Relaxed point defects in CoFe3Sc2 (P63/mmc)

Each is one defect in a periodic cell, named by the atoms that it adds and removes. Nearby atoms may have rearranged, and its site needn't be the most stable one. Unless it was free, the lattice is the bulk crystal's, which may come from another functional.

One Sc vacancy (Co8Fe24Sc15, net moment 57.1 μB), relaxed in r2SCAN:
47
Lattice="-2.4984 4.3274 -8.067 -2.4984 4.3274 8.067 9.9936 0 0" pbc="T T T"
Fe 1.24 5.057 -6.063
Fe 3.759 5.055 -6.067
Fe -1.243 5.01 -6.037
Fe 6.243 5.008 -6.04
Sc 0.003 2.887 -4.553
Sc 4.996 2.882 -4.535
Co 2.504 4.33 -4.048
Co 7.492 4.329 -4.048
Sc -0.01 5.779 -3.519
Sc 5.008 5.776 -3.544
Fe 0.003 1.441 -2.056
Fe -1.249 3.609 -2.056
Fe 1.253 3.608 -2.065
Fe 4.996 1.442 -1.993
Fe 3.747 3.606 -2.02
Fe 6.247 3.606 -2.016
Fe -2.496 5.778 -2.041
Fe 2.498 5.77 -2.02
Sc 4.999 5.771 -0.517
Sc 2.337 1.538 -0.441
Sc 7.656 1.535 -0.437
Sc 0.002 5.583 -0.441
Co 2.533 4.347 0.009
Co 7.463 4.351 0
Co 5.001 8.615 0
Sc 4.996 2.876 0.486
Sc -2.487 7.219 0.475
Sc 2.49 7.216 0.486
Fe 2.537 2.904 2.038
Fe 7.458 2.903 2.027
Fe -1.279 5.074 2.03
Fe 1.285 5.073 2.038
Fe 3.761 5.057 2.028
Fe 6.233 5.057 2.021
Fe 0.003 7.2 2.004
Fe 4.998 7.197 2.021
Sc 0.004 2.887 3.361
Sc 4.994 2.886 3.532
Co 2.502 4.329 4.046
Co 7.495 4.324 4.02
Sc 0.002 5.756 4.548
Sc 4.997 5.77 4.567
Fe -1.241 3.604 6.026
Fe 1.244 3.603 6.05
Fe 3.747 3.605 6.074
Fe 6.246 3.607 6.051
Co 2.495 4.326 8.065

One Fe vacancy (Co8Fe23Sc16, net moment 53.3 μB), relaxed in r2SCAN:
47
Lattice="-2.4984 4.3274 -8.067 -2.4984 4.3274 8.067 9.9936 0 0" pbc="T T T"
Fe -1.253 5.038 -6.05
Fe 1.252 5.037 -6.05
Fe 3.742 5.061 -6.05
Fe 6.251 5.062 -6.05
Sc -0.002 2.902 -4.532
Sc 4.998 2.876 -4.535
Co -2.493 4.332 -4.041
Co 2.491 4.331 -4.036
Sc -0.002 5.77 -3.489
Sc 4.997 5.767 -3.526
Fe -0.001 1.444 -2.024
Fe 4.996 1.443 -2.018
Fe -1.247 3.603 -2.015
Fe 1.245 3.604 -2
Fe 3.747 3.598 -2.011
Fe 6.245 3.597 -2.026
Fe -2.499 5.772 -2.009
Fe 2.498 5.771 -2.015
Sc 2.496 1.443 -0.544
Sc 7.495 1.44 -0.507
Sc -0.004 5.768 -0.493
Sc 5 5.764 -0.497
Co 0.006 0.005 0.007
Co 4.99 0.004 0.002
Co 2.499 4.314 0.024
Co 7.493 4.328 0.001
Sc -0.02 2.884 0.487
Sc 5.014 2.882 0.484
Sc -2.5 7.229 0.498
Sc 2.499 7.203 0.501
Fe 7.494 2.875 2.017
Fe -1.249 5.041 2.017
Fe 1.27 5.039 2.017
Fe 3.728 5.04 2.017
Fe 6.243 5.039 2.017
Fe 0.003 7.199 2.017
Fe 4.993 7.197 2.017
Sc -0.02 2.884 3.547
Sc 5.014 2.882 3.549
Co 2.499 4.314 4.009
Co 7.493 4.328 4.032
Sc -0.004 5.768 4.527
Sc 5 5.764 4.531
Fe -1.247 3.603 6.049
Fe 1.245 3.604 6.033
Fe 3.747 3.598 6.044
Fe 6.245 3.597 6.059

One Co vacancy (Co7Fe24Sc16, net moment 53.4 μB), relaxed in r2SCAN:
47
Lattice="-2.4984 4.3274 -8.067 -2.4984 4.3274 8.067 9.9936 0 0" pbc="T T T"
Fe -1.251 5.048 -6.066
Fe 1.239 5.045 -6.051
Fe 3.76 5.046 -6.052
Fe 6.246 5.05 -6.066
Sc -0.004 2.885 -4.536
Sc 5.001 2.887 -4.539
Co -2.499 4.327 -4.064
Co 2.499 4.326 -4.034
Sc -0.002 5.769 -3.539
Sc 4.999 5.773 -3.531
Fe -0.001 1.443 -2.001
Fe 4.997 1.448 -2.016
Fe -1.25 3.596 -2.017
Fe 1.245 3.594 -2.015
Fe 3.752 3.603 -2.016
Fe 6.245 3.606 -2.019
Fe -2.508 5.774 -2.017
Fe 2.507 5.777 -2.016
Sc 2.528 1.46 -0.494
Sc 7.464 1.461 -0.495
Sc 4.998 5.734 -0.495
Sc -0.001 5.769 -0.51
Co 4.997 0 0
Co -2.498 4.327 0
Co 2.498 4.327 0
Sc -0.001 2.921 0.495
Sc 4.998 2.886 0.51
Sc -2.468 7.193 0.495
Sc 2.469 7.195 0.494
Fe 2.49 2.878 2.016
Fe 7.504 2.881 2.017
Fe -1.248 5.049 2.019
Fe 1.245 5.051 2.016
Fe 3.752 5.061 2.015
Fe 6.247 5.059 2.017
Fe 0 7.207 2.016
Fe 4.998 7.212 2.001
Sc -0.002 2.882 3.531
Sc 4.999 2.886 3.539
Co 2.498 4.329 4.034
Co -2.498 4.328 4.064
Sc -0.004 5.768 4.539
Sc 5.001 5.77 4.536
Fe -1.249 3.605 6.066
Fe 1.236 3.608 6.052
Fe 3.758 3.61 6.051
Fe 6.248 3.607 6.066
